Relaxed structures: Pm-3m Sr3SnO(110) on Fm-3m Au(111)

2 cells of Sr3SnO(110) on 10 of Au(111), with [001] along [1-21]; the film is strained by +0.2% and −1.9% in the plane and +0.6% along its normal. The learned potential PET-MAD placed the film on the substrate, for up to three pairs of terminations. DFT then relaxed up to 6 Å on each side of the interface, with the rest of the substrate held and the rest of the film rigid, and the same atoms of each slab alone.

The interface (50 Au, 8 O, 8 Sn and 24 Sr atoms), relaxed in r2SCAN+rVV10:
90
Lattice="0 5.0357 0 -14.5368 0 0 0 0 40.32" pbc="T T F"
Au -14.535 1.676 7.229
Au -11.628 1.676 7.229
Au -8.721 1.676 7.229
Au -5.813 1.676 7.229
Au -2.906 1.676 7.229
Au -13.082 4.194 7.229
Au -10.174 4.194 7.229
Au -7.267 4.194 7.229
Au -4.36 4.194 7.229
Au -1.452 4.194 7.229
Au -13.083 2.514 9.657
Au -10.176 2.514 9.657
Au -7.268 2.514 9.657
Au -4.361 2.514 9.657
Au -1.454 2.514 9.657
Au -11.629 5.032 9.657
Au -8.722 5.032 9.657
Au -5.814 5.032 9.657
Au -2.907 5.032 9.657
Au 0 5.032 9.657
Au -13.083 0.839 12.028
Au -10.176 0.839 12.028
Au -7.268 0.839 12.028
Au -4.361 0.839 12.028
Au -1.454 0.839 12.028
Au -11.629 3.357 12.028
Au -8.722 3.357 12.028
Au -5.815 3.357 12.028
Au -2.907 3.357 12.028
Au 0 3.357 12.028
Au -5.791 1.795 14.349
Au -7.34 4.161 14.327
Au -14.517 1.69 14.38
Au -11.619 1.725 14.396
Au -10.147 4.147 14.354
Au -13.078 4.208 14.424
Au -4.28 4.17 14.395
Au -1.46 4.179 14.363
Au -8.736 1.628 14.462
Au -2.932 1.655 14.496
Au -5.855 0.05 16.417
Au -11.432 0.025 16.616
Au -0.111 0.007 16.738
Au -1.387 2.522 16.788
Au -7.261 2.538 16.913
Au -3.021 4.963 16.891
Au -8.634 0.01 17.008
Au -13.053 2.45 16.956
Au -10.182 2.55 17.065
Au -3.683 2.402 18.311
Sr -5.756 4.848 19.241
Sr -12.854 4.857 19.226
Sr -8.361 2.342 19.95
Sr -0.847 2.338 19.979
O -7.791 4.861 20.703
O -0.441 4.858 20.69
Sn -4.356 2.336 20.909
Sn -11.658 2.343 20.971
Sr -2.377 4.857 22.25
Sr -9.693 4.861 22.305
Sr -13.477 4.86 22.578
Sr -6.256 4.86 22.577
Sr -11.464 2.344 24.345
Sr -4.192 2.343 24.279
O -4.245 4.861 24.346
Sn -7.895 2.343 24.384
Sn -0.638 2.343 24.372
O -11.506 4.862 24.386
Sr -13.31 4.861 26.13
Sr -9.676 4.861 26.13
Sr -6.042 4.861 26.13
Sr -2.408 4.861 26.13
Sr -7.814 2.345 27.941
Sr -0.546 2.345 27.941
O -7.864 4.861 27.937
O -0.596 4.861 27.937
Sn -11.553 2.346 27.953
Sn -4.285 2.346 27.953
Sr -9.809 4.863 29.62
Sr -2.541 4.863 29.62
Sr -13.405 4.862 29.972
Sr -6.137 4.862 29.972
Sn -7.943 2.346 31.48
Sn -0.674 2.346 31.48
O -11.249 4.865 31.626
O -3.981 4.865 31.626
Sr -11.644 2.347 31.746
Sr -4.376 2.347 31.746
Sr -9.234 4.865 33.038
Sr -1.966 4.865 33.038

The strained slab of Pm-3m Sr3SnO(110) alone (8 O, 8 Sn and 24 Sr atoms), relaxed in r2SCAN+rVV10:
40
Lattice="0 5.0357 0 -14.5368 0 0 0 0 26.88" pbc="T T F"
Sr -12.885 4.858 6.535
Sr -5.616 4.858 6.535
Sr -8.034 2.34 7.856
Sr -0.765 2.34 7.858
O -7.614 4.858 7.957
O -0.346 4.858 7.958
Sn -11.605 2.34 8.126
Sn -4.337 2.34 8.127
Sr -9.771 4.858 9.636
Sr -2.503 4.858 9.637
Sr -13.456 4.858 9.943
Sr -6.188 4.858 9.942
Sr -11.486 2.34 11.632
Sn -7.947 2.34 11.608
Sr -4.218 2.34 11.632
Sn -0.679 2.34 11.608
O -11.51 4.858 11.641
O -4.242 4.858 11.641
Sr -13.327 4.856 13.44
Sr -9.692 4.856 13.44
Sr -6.058 4.856 13.44
Sr -2.424 4.856 13.44
O -7.881 4.856 15.248
O -0.613 4.856 15.248
Sn -11.57 2.341 15.264
Sr -7.831 2.34 15.251
Sn -4.302 2.341 15.264
Sr -0.563 2.34 15.251
Sr -9.826 4.859 16.931
Sr -2.558 4.859 16.931
Sr -13.422 4.858 17.283
Sr -6.154 4.858 17.283
Sn -7.959 2.341 18.79
Sn -0.691 2.341 18.79
O -11.266 4.86 18.937
O -3.998 4.86 18.937
Sr -11.661 2.342 19.056
Sr -4.392 2.342 19.056
Sr -9.251 4.861 20.348
Sr -1.982 4.861 20.348
